Relaxed structures from a DFT study of Al at the coincidence interface of Mo(110) with O-terminated α-quartz SiO2(0001)

They can include metastable forms and reference structures, such as a clean host or a free molecule. Learned potentials proposed many of the starting structures, and made any amorphous part.

A periodic cell (AlMo100O72Si30), relaxed in r2SCAN with the first 35 atoms held:
203
Lattice="-5.4572 7.7176 0 -11.8239 -5.1451 0 0.0711 -0.8247 23.7967" pbc="T T T"
Mo -11.497 -1.322 0.016
Mo -6.066 6.372 0.036
Mo -10.755 -3.882 0.142
Mo -14.227 -1.244 0.085
Mo -3.311 -1.147 0.101
Mo -9.755 1.146 0.109
Mo -10.728 4.047 0.104
Mo -8.928 -1.288 0.152
Mo -15.163 1.236 0.177
Mo -4.249 1.394 0.173
Mo -5.194 3.97 0.153
Si -12.531 -2.792 21.05
Si -7.523 -2.19 21.165
Si -2.848 -1.933 21.163
Si -14.877 1.474 21.179
Si -10.098 1.715 21.177
Si -5.642 1.717 21.191
O -11.284 -2.181 21.86
O -13.486 1.748 22.001
O -7.02 1.66 22.048
O -8.462 -3.113 22.134
O -4.182 -2.129 22.053
O -1.855 1.932 22.136
O -6.837 -1.115 22.19
O -10.925 0.724 22.181
O -9.459 2.805 22.216
O -1.784 -1.354 22.317
O -4.506 1.902 22.337
O -16.039 1.476 22.351
Mo -13.236 3.101 23.634
Mo -7.103 0.399 23.694
Mo -1.542 0.508 23.728
Mo -12.432 0.595 23.664
Mo -7.851 2.904 23.659
Mo -5.852 -2.061 23.792
Mo -11.586 2.62 2.147
Mo -11.579 -5.102 2.212
Mo -9.722 -2.565 2.228
Mo -13.321 0.014 2.232
Mo -10.665 0.046 2.246
Mo -5.202 0.038 2.21
Mo -14.249 2.583 2.199
Mo -8.794 2.592 2.159
Mo -6.121 2.619 2.206
Mo -3.336 2.594 2.225
Mo -9.715 5.158 2.218
Mo -7.019 5.185 2.21
Mo -12.467 -2.541 2.255
Mo -7.02 -2.511 2.252
Mo -7.889 -0.005 2.251
Mo -2.428 0.03 2.284
Mo -4.253 5.173 2.266
Mo -9.74 1.322 4.442
Mo -10.621 3.88 4.437
Mo -10.631 -3.843 4.466
Mo -14.268 -1.253 4.481
Mo -11.538 -1.279 4.483
Mo -6.08 -1.27 4.453
Mo -3.367 -1.254 4.466
Mo -8.834 -1.244 4.471
Mo -15.18 1.321 4.46
Mo -12.445 1.318 4.461
Mo -7.007 1.313 4.457
Mo -4.276 1.316 4.475
Mo -1.543 1.316 4.468
Mo -13.355 3.888 4.46
Mo -7.916 3.879 4.456
Mo -5.182 3.879 4.458
Mo -6.089 6.443 4.475
Mo -11.54 -5.096 6.685
Mo -12.448 -2.543 6.698
Mo -9.726 -2.542 6.711
Mo -6.998 -2.55 6.673
Mo -13.357 0.012 6.683
Mo -10.642 0.03 6.705
Mo -7.907 0.018 6.671
Mo -5.18 0.034 6.681
Mo -2.436 0.028 6.693
Mo -14.278 2.6 6.682
Mo -11.544 2.596 6.691
Mo -8.821 2.605 6.679
Mo -6.097 2.607 6.689
Mo -3.359 2.605 6.694
Mo -9.74 5.174 6.703
Mo -6.993 5.176 6.685
Mo -4.266 5.166 6.692
Mo -10.611 -3.818 8.927
Mo -14.286 -1.272 8.937
Mo -6.121 -1.266 8.946
Mo -3.368 -1.258 8.918
Mo -8.853 -1.239 8.922
Mo -15.174 1.311 8.895
Mo -12.456 1.312 8.875
Mo -9.69 1.293 8.947
Mo -7.001 1.341 8.879
Mo -4.207 1.284 8.885
Mo -13.365 3.859 8.932
Mo -10.628 3.869 8.927
Mo -5.174 3.909 8.945
Mo -6.093 6.465 8.875
Mo -11.562 -1.253 9.024
Mo -1.511 1.332 8.996
Mo -7.939 3.905 8.954
Mo -5.157 0.049 10.927
Mo -11.469 -5.118 11.023
Mo -7.096 -2.479 11.047
Mo -13.42 0.075 11.048
Mo -5.965 2.419 11.024
Mo -11.533 2.468 10.957
Mo -7.01 5.343 10.956
Al -7.863 0.063 11.085
Mo -14.23 2.577 11.142
Mo -4.316 5.201 11.124
Mo -9.523 -2.478 11.199
Mo -10.852 -0.038 11.194
Mo -2.272 0.078 11.173
Mo -3.524 2.539 11.202
Mo -8.836 2.798 11.223
Mo -9.796 4.968 11.286
O -10.19 -4.105 12.507
O -14.714 -0.961 12.492
O -4.106 -0.856 12.509
O -8.772 0.765 12.517
O -12.717 2.7 12.716
O -7.199 2.911 12.655
O -5.802 5.109 12.693
O -5.909 -2.789 12.81
O -10.116 -1.339 12.824
O -0.63 0.143 12.825
O -2.976 1.369 12.829
O -12.436 -0.034 12.86
Si -6.464 3.983 13.644
Si -13.589 -0.775 13.719
Si -9.239 -0.265 13.698
Si -3.682 0.188 13.698
Si -11.953 3.715 13.731
Si -11.163 -4.694 13.753
O -13.064 -2.166 14.298
O -15.751 1.782 14.291
O -7.986 -0.925 14.475
O -10.749 2.984 14.54
O -5.303 3.224 14.465
O -4.93 0.655 14.604
O -2.627 -0.528 14.679
O -7.511 4.613 14.688
O -7.573 -3.475 14.822
O -10.161 0.448 14.805
O -14.2 -0.062 15.022
O -11.49 -3.912 15.127
Si -5.391 1.949 15.45
Si -7.801 -2.079 15.599
Si -15.217 1.037 15.614
Si -10.515 1.795 15.614
Si -8.056 5.844 15.564
Si -12.506 -2.776 15.675
O -4.073 -2.288 16.041
O -6.887 1.716 15.979
O -4.655 5.529 16.383
O -9.121 -2.179 16.493
O -11.849 1.532 16.459
O -6.56 -1.771 16.564
O -11.682 -1.74 16.603
O -1.887 1.819 16.6
O -9.336 2.168 16.648
O -14.408 1.949 16.679
O -4.462 2.259 16.711
O -7.147 6.163 16.85
Si -5.116 -1.986 17.225
Si -7.868 1.894 17.247
Si -10.343 -1.902 17.496
Si -13.026 1.811 17.515
Si -3.101 2.33 17.547
Si -5.686 6.058 17.513
O -4.713 -0.613 17.963
O -11.55 -5.387 18.053
O -14.731 -1.306 18.076
O -7.789 0.546 18.142
O -7.456 3.151 18.172
O -12.763 3.191 18.322
O -10.528 4.506 18.279
O -10.114 -0.553 18.361
O -10.436 -3.122 18.528
O -13.077 0.606 18.586
O -3.255 1.383 18.838
O -5.778 5.072 18.775
Si -10.954 -4.463 19.224
Si -8.783 -0.167 19.206
Si -11.519 3.668 19.247
Si -13.909 -0.589 19.271
Si -4.089 0.078 19.272
Si -6.686 3.895 19.379
O -8.21 -1.512 19.872
O -10.863 2.363 19.915
O -12.974 -1.694 19.953
O -3.009 -0.87 19.983
O -15.188 2.579 20.042
O -5.657 2.939 20.151
O -12.141 -4.151 20.266
O -5.293 0.409 20.303
O -14.859 0.037 20.427
O -8.984 0.832 20.435
O -6.412 -3.132 20.505
O -7.749 4.438 20.47

A periodic cell (AlMo100O72Si30), relaxed in r2SCAN with the first 35 atoms held:
203
Lattice="-5.4572 7.7176 0 -11.8239 -5.1451 0 0.0711 -0.8247 23.7967" pbc="T T T"
Mo -11.497 -1.322 0.016
Mo -6.066 6.372 0.036
Mo -10.755 -3.882 0.142
Mo -14.227 -1.244 0.085
Mo -3.311 -1.147 0.101
Mo -9.755 1.146 0.109
Mo -10.728 4.047 0.104
Mo -8.928 -1.288 0.152
Mo -15.163 1.236 0.177
Mo -4.249 1.394 0.173
Mo -5.194 3.97 0.153
Si -12.531 -2.792 21.05
Si -7.523 -2.19 21.165
Si -2.848 -1.933 21.163
Si -14.877 1.474 21.179
Si -10.098 1.715 21.177
Si -5.642 1.717 21.191
O -11.284 -2.181 21.86
O -13.486 1.748 22.001
O -7.02 1.66 22.048
O -8.462 -3.113 22.134
O -4.182 -2.129 22.053
O -1.855 1.932 22.136
O -6.837 -1.115 22.19
O -10.925 0.724 22.181
O -9.459 2.805 22.216
O -1.784 -1.354 22.317
O -4.506 1.902 22.337
O -16.039 1.476 22.351
Mo -13.236 3.101 23.634
Mo -7.103 0.399 23.694
Mo -1.542 0.508 23.728
Mo -12.432 0.595 23.664
Mo -7.851 2.904 23.659
Mo -5.852 -2.061 23.792
Mo -11.585 2.619 2.143
Mo -11.582 -5.107 2.211
Mo -9.725 -2.568 2.225
Mo -13.322 0.013 2.231
Mo -10.666 0.043 2.243
Mo -7.888 -0.005 2.248
Mo -5.202 0.036 2.211
Mo -14.246 2.586 2.198
Mo -8.792 2.59 2.158
Mo -6.119 2.616 2.207
Mo -3.338 2.593 2.228
Mo -9.714 5.156 2.216
Mo -7.017 5.181 2.212
Mo -12.469 -2.544 2.256
Mo -7.019 -2.511 2.25
Mo -2.429 0.028 2.284
Mo -4.251 5.174 2.264
Mo -6.08 -1.275 4.447
Mo -9.741 1.318 4.438
Mo -10.621 3.879 4.434
Mo -10.629 -3.84 4.47
Mo -14.268 -1.257 4.484
Mo -11.545 -1.28 4.479
Mo -3.366 -1.257 4.468
Mo -8.832 -1.244 4.466
Mo -15.182 1.313 4.463
Mo -12.447 1.318 4.459
Mo -7.003 1.309 4.455
Mo -4.272 1.311 4.481
Mo -1.543 1.311 4.469
Mo -13.355 3.88 4.451
Mo -7.912 3.878 4.451
Mo -5.183 3.87 4.465
Mo -6.086 6.443 4.476
Mo -11.546 -5.104 6.685
Mo -12.443 -2.551 6.702
Mo -9.727 -2.555 6.692
Mo -6.996 -2.55 6.67
Mo -13.363 0 6.684
Mo -10.647 0.025 6.697
Mo -7.909 0.016 6.665
Mo -5.177 0.036 6.691
Mo -2.435 0.024 6.697
Mo -14.279 2.594 6.685
Mo -11.552 2.595 6.684
Mo -8.823 2.603 6.674
Mo -6.085 2.603 6.693
Mo -3.358 2.593 6.703
Mo -9.732 5.167 6.686
Mo -6.983 5.165 6.695
Mo -4.262 5.162 6.691
Mo -10.612 -3.825 8.931
Mo -14.261 -1.268 8.931
Mo -6.079 -1.278 8.911
Mo -3.369 -1.267 8.899
Mo -8.867 -1.244 8.902
Mo -15.179 1.318 8.888
Mo -12.456 1.312 8.876
Mo -9.734 1.307 8.917
Mo -7.036 1.336 8.892
Mo -4.205 1.294 8.939
Mo -13.372 3.875 8.943
Mo -10.619 3.873 8.946
Mo -7.938 3.903 8.932
Mo -6.079 6.451 8.861
Mo -11.563 -1.275 9.02
Mo -1.525 1.314 9.019
Mo -5.145 3.866 8.99
Mo -11.551 2.467 10.943
Mo -11.47 -5.144 11.042
Mo -7.906 -0.01 10.951
Mo -13.433 0.062 11.037
Mo -5.234 0.089 10.965
Mo -6.106 2.412 10.982
Mo -7.027 5.309 10.952
Mo -7.118 -2.394 11.091
Mo -2.245 -0.031 11.123
Mo -14.221 2.591 11.142
Mo -4.299 5.256 11.113
Mo -9.569 -2.496 11.232
Mo -10.804 -0.02 11.202
Mo -8.828 2.727 11.266
Mo -9.773 4.969 11.252
Al -3.368 2.574 11.353
O -10.186 -4.126 12.525
O -14.69 -1.084 12.465
O -4.102 -0.832 12.474
O -8.952 0.804 12.562
O -5.799 5.036 12.638
O -3.006 1.393 12.712
O -12.719 2.694 12.713
O -7.228 2.85 12.729
O -5.894 -2.814 12.785
O -0.633 0.124 12.847
O -10.176 -1.384 12.874
O -12.462 -0.047 12.853
Si -3.677 0.233 13.643
Si -6.479 3.966 13.645
Si -13.589 -0.828 13.708
Si -9.315 -0.29 13.731
Si -11.943 3.701 13.723
Si -11.159 -4.719 13.766
O -13.057 -2.211 14.302
O -15.76 1.741 14.287
O -8.014 -0.912 14.463
O -4.935 0.703 14.532
O -10.747 2.957 14.531
O -5.305 3.267 14.499
O -2.641 -0.466 14.656
O -7.506 4.678 14.652
O -7.553 -3.462 14.809
O -10.212 0.399 14.872
O -14.222 -0.114 15.002
O -11.468 -3.938 15.146
Si -5.38 1.96 15.44
Si -8.052 5.899 15.539
Si -7.795 -2.068 15.584
Si -15.217 0.999 15.608
Si -10.52 1.787 15.629
Si -12.484 -2.798 15.685
O -4.058 -2.257 16.031
O -6.866 1.71 15.986
O -4.651 5.508 16.397
O -9.1 -2.189 16.498
O -6.545 -1.74 16.531
O -11.843 1.564 16.494
O -11.662 -1.743 16.591
O -1.853 1.806 16.63
O -9.318 2.166 16.633
O -14.403 1.924 16.659
O -4.426 2.225 16.69
O -7.132 6.213 16.818
Si -5.114 -1.979 17.211
Si -7.856 1.889 17.245
Si -10.328 -1.902 17.492
Si -13.039 1.815 17.527
Si -5.686 6.066 17.507
Si -3.083 2.318 17.552
O -4.716 -0.619 17.972
O -11.532 -5.387 18.052
O -14.733 -1.314 18.076
O -7.78 0.543 18.143
O -7.455 3.149 18.171
O -10.551 4.494 18.245
O -12.794 3.193 18.345
O -10.107 -0.55 18.352
O -10.43 -3.118 18.529
O -13.086 0.605 18.591
O -3.256 1.381 18.846
O -5.805 5.085 18.771
Si -10.948 -4.459 19.224
Si -8.781 -0.166 19.204
Si -11.529 3.669 19.242
Si -13.917 -0.593 19.274
Si -4.09 0.075 19.276
Si -6.692 3.896 19.38
O -8.217 -1.512 19.876
O -10.865 2.369 19.916
O -12.977 -1.693 19.956
O -3.007 -0.873 19.982
O -15.186 2.583 20.046
O -5.658 2.941 20.15
O -12.14 -4.149 20.261
O -5.294 0.408 20.305
O -14.868 0.036 20.426
O -8.984 0.837 20.43
O -6.405 -3.118 20.496
O -7.755 4.434 20.473

A periodic cell (AlMo100O72Si30), relaxed in r2SCAN with the first 35 atoms held:
203
Lattice="-5.4572 7.7176 0 -11.8239 -5.1451 0 0.0711 -0.8247 23.7967" pbc="T T T"
Mo -11.497 -1.322 0.016
Mo -6.066 6.372 0.036
Mo -10.755 -3.882 0.142
Mo -14.227 -1.244 0.085
Mo -3.311 -1.147 0.101
Mo -9.755 1.146 0.109
Mo -10.728 4.047 0.104
Mo -8.928 -1.288 0.152
Mo -15.163 1.236 0.177
Mo -4.249 1.394 0.173
Mo -5.194 3.97 0.153
Si -12.531 -2.792 21.05
Si -7.523 -2.19 21.165
Si -2.848 -1.933 21.163
Si -14.877 1.474 21.179
Si -10.098 1.715 21.177
Si -5.642 1.717 21.191
O -11.284 -2.181 21.86
O -13.486 1.748 22.001
O -7.02 1.66 22.048
O -8.462 -3.113 22.134
O -4.182 -2.129 22.053
O -1.855 1.932 22.136
O -6.837 -1.115 22.19
O -10.925 0.724 22.181
O -9.459 2.805 22.216
O -1.784 -1.354 22.317
O -4.506 1.902 22.337
O -16.039 1.476 22.351
Mo -13.236 3.101 23.634
Mo -7.103 0.399 23.694
Mo -1.542 0.508 23.728
Mo -12.432 0.595 23.664
Mo -7.851 2.904 23.659
Mo -5.852 -2.061 23.792
Mo -11.593 2.616 2.143
Mo -11.587 -5.108 2.213
Mo -9.732 -2.569 2.227
Mo -7.029 -2.515 2.249
Mo -13.329 0.01 2.232
Mo -10.674 0.04 2.245
Mo -7.897 -0.01 2.249
Mo -5.21 0.033 2.206
Mo -14.256 2.583 2.201
Mo -8.802 2.586 2.152
Mo -6.126 2.613 2.205
Mo -3.343 2.59 2.228
Mo -9.721 5.156 2.215
Mo -7.025 5.178 2.207
Mo -12.475 -2.546 2.252
Mo -2.433 0.025 2.284
Mo -4.259 5.171 2.264
Mo -9.756 1.313 4.436
Mo -7.021 1.308 4.449
Mo -10.64 3.866 4.429
Mo -7.929 3.877 4.448
Mo -10.648 -3.841 4.476
Mo -14.281 -1.263 4.484
Mo -11.556 -1.283 4.482
Mo -8.849 -1.253 4.463
Mo -6.093 -1.283 4.452
Mo -3.381 -1.262 4.461
Mo -15.196 1.309 4.467
Mo -12.468 1.309 4.46
Mo -4.285 1.304 4.469
Mo -1.554 1.305 4.475
Mo -13.37 3.875 4.454
Mo -5.195 3.869 4.459
Mo -6.094 6.437 4.477
Mo -11.559 -5.128 6.69
Mo -12.474 -2.558 6.714
Mo -9.753 -2.569 6.707
Mo -7.019 -2.566 6.66
Mo -13.384 0.002 6.691
Mo -10.672 0.016 6.698
Mo -7.938 0.002 6.669
Mo -5.197 0.022 6.68
Mo -2.453 0.015 6.687
Mo -14.308 2.589 6.689
Mo -11.568 2.585 6.685
Mo -8.852 2.592 6.676
Mo -6.112 2.587 6.665
Mo -3.387 2.588 6.687
Mo -9.744 5.155 6.681
Mo -7.017 5.16 6.679
Mo -4.286 5.157 6.707
Mo -6.108 -1.31 8.887
Mo -3.384 -1.315 8.916
Mo -8.875 -1.236 8.888
Mo -4.262 1.246 8.894
Mo -15.214 1.296 8.909
Mo -12.491 1.299 8.895
Mo -9.762 1.293 8.934
Mo -7.051 1.336 8.875
Mo -1.533 1.316 8.911
Mo -13.397 3.847 8.935
Mo -10.641 3.856 8.932
Mo -7.963 3.855 8.923
Mo -5.208 3.896 8.912
Mo -6.127 6.456 8.922
Mo -10.65 -3.828 8.971
Mo -14.316 -1.285 8.96
Mo -11.574 -1.266 9.034
Mo -7.124 -2.508 10.997
Mo -7.833 0.021 10.979
Mo -5.371 -0.008 10.998
Al -2.404 0.028 11.044
Mo -6.022 2.516 10.973
Mo -11.525 -5.168 11.071
Mo -13.48 0.076 11.055
Mo -11.558 2.478 11.057
Mo -3.597 2.554 11.139
Mo -7.039 5.185 11.066
Mo -9.549 -2.472 11.22
Mo -10.862 -0.07 11.234
Mo -8.981 2.473 11.2
Mo -14.289 2.552 11.168
Mo -9.616 5.249 11.192
Mo -4.335 5.156 11.17
O -14.735 -1.048 12.523
O -3.026 0.976 12.535
O -7.288 3.316 12.453
O -11.354 4.402 12.482
O -10.042 -4.009 12.568
O -4.603 -1.038 12.692
O -8.61 0.926 12.724
O -12.406 -0.236 12.794
O -12.835 2.427 12.818
O -5.719 5.234 12.822
O -10.021 -1.262 12.859
O -0.474 0.218 12.897
Si -3.725 -0.033 13.622
Si -13.581 -0.881 13.709
Si -12.013 3.506 13.705
Si -6.407 4.034 13.652
Si -11.004 -4.628 13.792
Si -9.154 -0.212 13.757
O -13.132 -2.287 14.325
O -15.584 1.844 14.308
O -5.304 3.037 14.256
O -7.898 -0.893 14.516
O -2.578 -0.783 14.46
O -10.778 2.906 14.564
O -7.548 -3.449 14.716
O -4.719 0.599 14.713
O -10.129 0.395 14.887
O -7.368 4.458 14.864
O -14.126 -0.089 15.001
O -11.375 -3.88 15.18
Si -5.297 1.914 15.418
Si -7.754 -2.099 15.583
Si -15.125 1.025 15.605
Si -7.986 5.769 15.565
Si -12.467 -2.807 15.7
Si -10.463 1.761 15.666
O -6.766 1.652 16.004
O -9.457 5.388 16.072
O -4.606 5.543 16.335
O -9.082 -2.211 16.468
O -6.506 -1.862 16.557
O -11.657 -1.717 16.583
O -11.753 1.521 16.575
O -9.23 2.181 16.61
O -4.37 2.409 16.62
O -1.815 1.777 16.666
O -14.325 1.906 16.698
O -7.087 6.252 16.807
Si -5.065 -2.02 17.234
Si -7.78 1.877 17.238
Si -10.308 -1.899 17.464
Si -3.058 2.358 17.536
Si -5.631 6.076 17.476
Si -12.972 1.811 17.574
O -11.477 -5.388 18.041
O -4.701 -0.627 17.956
O -14.666 -1.28 18.062
O -7.74 0.539 18.151
O -7.39 3.143 18.156
O -10.068 -0.544 18.316
O -12.75 3.222 18.338
O -10.476 4.488 18.306
O -10.417 -3.103 18.516
O -13.036 0.634 18.67
O -5.749 5.077 18.729
O -3.31 1.412 18.812
Si -10.928 -4.445 19.219
Si -8.761 -0.163 19.197
Si -13.893 -0.574 19.292
Si -4.098 0.086 19.266
Si -11.501 3.68 19.263
Si -6.651 3.91 19.366
O -8.212 -1.513 19.874
O -10.873 2.362 19.926
O -12.974 -1.686 19.971
O -3.016 -0.841 20.001
O -15.174 2.598 20.056
O -12.135 -4.138 20.241
O -5.641 2.962 20.172
O -5.311 0.417 20.286
O -14.878 0.038 20.424
O -8.986 0.839 20.42
O -7.735 4.463 20.433
O -6.393 -3.112 20.512

A periodic cell (AlMo100O72Si30), relaxed in r2SCAN with the first 35 atoms held:
203
Lattice="-5.4572 7.7176 0 -11.8239 -5.1451 0 0.0711 -0.8247 23.7967" pbc="T T T"
Mo -11.497 -1.322 0.016
Mo -6.066 6.372 0.036
Mo -10.755 -3.882 0.142
Mo -14.227 -1.244 0.085
Mo -3.311 -1.147 0.101
Mo -9.755 1.146 0.109
Mo -10.728 4.047 0.104
Mo -8.928 -1.288 0.152
Mo -15.163 1.236 0.177
Mo -4.249 1.394 0.173
Mo -5.194 3.97 0.153
Si -12.531 -2.792 21.05
Si -7.523 -2.19 21.165
Si -2.848 -1.933 21.163
Si -14.877 1.474 21.179
Si -10.098 1.715 21.177
Si -5.642 1.717 21.191
O -11.284 -2.181 21.86
O -13.486 1.748 22.001
O -7.02 1.66 22.048
O -8.462 -3.113 22.134
O -4.182 -2.129 22.053
O -1.855 1.932 22.136
O -6.837 -1.115 22.19
O -10.925 0.724 22.181
O -9.459 2.805 22.216
O -1.784 -1.354 22.317
O -4.506 1.902 22.337
O -16.039 1.476 22.351
Mo -13.236 3.101 23.634
Mo -7.103 0.399 23.694
Mo -1.542 0.508 23.728
Mo -12.432 0.595 23.664
Mo -7.851 2.904 23.659
Mo -5.852 -2.061 23.792
Mo -11.586 2.619 2.147
Mo -11.58 -5.102 2.215
Mo -9.722 -2.567 2.226
Mo -13.322 0.014 2.229
Mo -10.664 0.045 2.245
Mo -5.201 0.038 2.209
Mo -14.248 2.586 2.197
Mo -8.792 2.595 2.153
Mo -6.118 2.618 2.204
Mo -3.334 2.593 2.228
Mo -9.714 5.157 2.214
Mo -7.017 5.185 2.209
Mo -12.467 -2.542 2.257
Mo -7.018 -2.511 2.251
Mo -7.891 -0.004 2.251
Mo -2.426 0.028 2.279
Mo -4.251 5.174 2.263
Mo -9.74 1.319 4.446
Mo -10.619 3.878 4.437
Mo -7.916 3.879 4.449
Mo -10.624 -3.841 4.47
Mo -14.267 -1.252 4.478
Mo -11.54 -1.278 4.473
Mo -6.078 -1.274 4.45
Mo -3.362 -1.253 4.465
Mo -8.828 -1.248 4.463
Mo -15.175 1.315 4.466
Mo -12.448 1.32 4.455
Mo -7.007 1.311 4.452
Mo -4.267 1.313 4.473
Mo -1.541 1.318 4.468
Mo -13.36 3.888 4.462
Mo -5.181 3.875 4.462
Mo -6.086 6.447 4.475
Mo -11.538 -5.1 6.682
Mo -6.991 -2.556 6.669
Mo -12.446 -2.546 6.687
Mo -9.734 -2.529 6.726
Mo -13.338 0.008 6.697
Mo -10.633 0.04 6.671
Mo -7.897 0.017 6.669
Mo -5.176 0.032 6.683
Mo -2.431 0.028 6.7
Mo -14.27 2.594 6.677
Mo -11.546 2.606 6.684
Mo -8.814 2.608 6.681
Mo -6.089 2.607 6.679
Mo -3.357 2.6 6.689
Mo -9.727 5.168 6.688
Mo -6.985 5.174 6.685
Mo -4.264 5.176 6.684
Mo -10.585 -3.857 8.919
Mo -14.329 -1.269 8.912
Mo -6.079 -1.283 8.904
Mo -3.35 -1.253 8.917
Mo -8.828 -1.247 8.899
Mo -15.172 1.318 8.89
Mo -12.458 1.32 8.877
Mo -9.724 1.288 8.905
Mo -7.005 1.344 8.895
Mo -4.221 1.278 8.893
Mo -10.613 3.872 8.944
Mo -7.925 3.893 8.946
Mo -5.163 3.906 8.936
Mo -6.079 6.463 8.87
Mo -1.495 1.36 9.008
Mo -13.352 3.868 8.953
Al -11.59 -1.299 9.065
Mo -5.192 0.036 10.943
Mo -6.984 5.325 10.938
Mo -11.47 -5.125 11.021
Mo -7.891 0.003 10.963
Mo -13.367 0.055 11.006
Mo -5.963 2.441 11.044
Mo -11.499 2.465 10.971
Mo -7.12 -2.389 11.11
Mo -4.281 5.212 11.125
Mo -9.559 -2.49 11.218
Mo -10.726 0.106 11.224
Mo -2.256 0.086 11.167
Mo -3.518 2.544 11.205
Mo -14.207 2.585 11.154
Mo -8.776 2.792 11.278
Mo -9.757 4.971 11.27
O -10.191 -4.128 12.51
O -14.693 -0.962 12.484
O -4.107 -0.837 12.497
O -8.936 0.799 12.587
O -12.71 2.709 12.707
O -7.178 2.85 12.722
O -5.792 5.071 12.676
O -5.887 -2.812 12.795
O -12.418 -0.021 12.839
O -0.635 0.128 12.825
O -2.96 1.376 12.824
O -10.144 -1.397 12.876
Si -13.567 -0.757 13.705
Si -9.304 -0.306 13.749
Si -3.677 0.201 13.691
Si -11.933 3.701 13.732
Si -6.453 3.972 13.66
Si -11.171 -4.704 13.755
O -13.051 -2.149 14.294
O -15.769 1.768 14.296
O -7.999 -0.919 14.483
O -10.74 2.939 14.526
O -5.283 3.25 14.504
O -4.929 0.674 14.589
O -2.635 -0.523 14.678
O -7.506 4.625 14.682
O -7.539 -3.47 14.824
O -10.205 0.383 14.89
O -14.176 -0.039 15.011
O -11.497 -3.915 15.124
Si -5.385 1.953 15.459
Si -7.792 -2.078 15.601
Si -15.211 1.036 15.616
Si -10.523 1.777 15.635
Si -8.053 5.849 15.563
Si -12.504 -2.77 15.669
O -4.067 -2.292 16.045
O -6.885 1.718 15.978
O -4.639 5.519 16.396
O -9.112 -2.203 16.494
O -11.857 1.567 16.488
O -6.553 -1.755 16.565
O -11.676 -1.747 16.606
O -1.891 1.827 16.589
O -14.415 1.962 16.681
O -9.332 2.165 16.651
O -4.467 2.235 16.733
O -7.136 6.169 16.842
Si -5.112 -1.984 17.227
Si -7.863 1.896 17.247
Si -10.334 -1.908 17.494
Si -13.043 1.828 17.532
Si -5.679 6.058 17.513
Si -3.096 2.327 17.552
O -4.702 -0.614 17.966
O -11.548 -5.384 18.051
O -14.731 -1.308 18.079
O -7.778 0.551 18.147
O -7.453 3.157 18.168
O -10.102 -0.554 18.35
O -12.785 3.204 18.348
O -10.537 4.503 18.277
O -10.432 -3.119 18.537
O -13.09 0.614 18.594
O -3.237 1.38 18.845
O -5.781 5.079 18.78
Si -10.954 -4.462 19.224
Si -8.778 -0.166 19.203
Si -13.914 -0.589 19.275
Si -4.081 0.08 19.274
Si -11.524 3.671 19.254
Si -6.687 3.898 19.379
O -8.206 -1.513 19.87
O -10.865 2.363 19.916
O -12.973 -1.691 19.955
O -3.004 -0.871 19.984
O -15.19 2.576 20.041
O -5.658 2.94 20.151
O -12.141 -4.151 20.266
O -5.288 0.411 20.302
O -14.864 0.033 20.433
O -8.986 0.831 20.433
O -6.404 -3.128 20.514
O -7.751 4.436 20.471
